Relaxed structures: CaIn2Si2

A uniaxial stress strained CaIn2Si2 along [001]. Positive strain is tensile. Indices refer to the conventional cell of the ordered crystal (P4mm). The atoms and the rest of the lattice relaxed, so that the only stress is the imposed one.

CaIn2Si2 (P4mm), +0.5% uniaxial strain along [001], relaxed in PBEsol (GPAW):
{"group": "P4mm", "cell": {"a": 4.345, "c": 7.19}, "sites": [["Ca", "1b", 0.5, 0.5, 0.4292], ["In", "2c", 0, 0.5, 0.0619], ["Si", "1a", 0, 0, 0.321], ["Si", "1b", 0.5, 0.5, 0.8418]]}

CaIn2Si2 (P4mm), +1% uniaxial strain along [001], relaxed in PBEsol (GPAW):
{"group": "P4mm", "cell": {"a": 4.341, "c": 7.226}, "sites": [["Ca", "1b", 0.5, 0.5, 0.4297], ["In", "2c", 0, 0.5, 0.062], ["Si", "1a", 0, 0, 0.32], ["Si", "1b", 0.5, 0.5, 0.8422]]}

CaIn2Si2 (P4mm), +1.5% uniaxial strain along [001], relaxed in PBEsol (GPAW):
{"group": "P4mm", "cell": {"a": 4.337, "c": 7.261}, "sites": [["Ca", "1b", 0.5, 0.5, 0.4302], ["In", "2c", 0, 0.5, 0.062], ["Si", "1a", 0, 0, 0.319], ["Si", "1b", 0.5, 0.5, 0.8426]]}

CaIn2Si2 (P4mm), +1.5% uniaxial strain along [001], other dimensions held, relaxed in PBEsol (GPAW):
{"group": "P4mm", "cell": {"a": 4.349, "c": 7.261}, "sites": [["Ca", "1b", 0.5, 0.5, 0.4302], ["In", "2c", 0, 0.5, 0.062], ["Si", "1a", 0, 0, 0.3186], ["Si", "1b", 0.5, 0.5, 0.843]]}
